Relaxed surfaces of Pd2Be4Au3Rh (Amm2)

Miller indices refer to the conventional cell with roughly a = 4.0 Å, b = 4.0 Å, c = 15.5 Å. A slab's termination, or an adsorbate's site, needn't be the most stable one. Unless it was free, the lattice is the bulk crystal's, which may come from another functional.

A (001) slab with H added as an adsorbate (Au6Be8HPd4Rh2), relaxed in r2SCAN with the first 12 atoms held:
21
Lattice="3.995 4.0071 0 -3.995 4.0071 0 0 0 20.0515" pbc="T T F"
Au -1.997 4.007 5.847
Au 1.997 4.007 5.847
Au 0 2.004 5.904
Au 0 6.011 5.904
Be 0 0 7.348
Be 0 4.007 7.348
Be -1.997 2.004 7.35
Be 1.997 2.004 7.35
Pd 0 2.004 8.782
Pd -1.997 4.007 8.783
Pd 1.997 4.007 8.783
Pd 0 6.011 8.782
Be 0 4.022 10.335
Be -1.982 6.011 10.335
Be 1.982 6.011 10.335
Be 0 7.999 10.335
Rh 0 2.004 11.535
Rh 0 6.011 11.555
Au -1.999 4.008 11.694
Au 1.996 4.006 11.694
H -0.003 2.004 13.117

A (001) slab with H added as an adsorbate (Au6Be8HPd4Rh2), relaxed in r2SCAN with the first 12 atoms held:
21
Lattice="3.995 4.0071 0 -3.995 4.0071 0 0 0 20.0515" pbc="T T F"
Au -1.997 4.007 5.847
Au 1.997 4.007 5.847
Au 0 2.004 5.904
Au 0 6.011 5.904
Be 0 0 7.348
Be 0 4.007 7.348
Be -1.997 2.004 7.35
Be 1.997 2.004 7.35
Pd 0 2.004 8.782
Pd -1.997 4.007 8.783
Pd 1.997 4.007 8.783
Pd 0 6.011 8.782
Be -3.979 4.004 10.301
Be 0.023 4.041 10.328
Be -1.994 5.994 10.3
Be 1.963 5.986 10.329
Rh 0.005 6.004 11.544
Rh 0.053 1.949 11.57
Au -1.949 3.958 11.711
Au 2.01 3.993 11.68
H 0.943 1.057 12.725
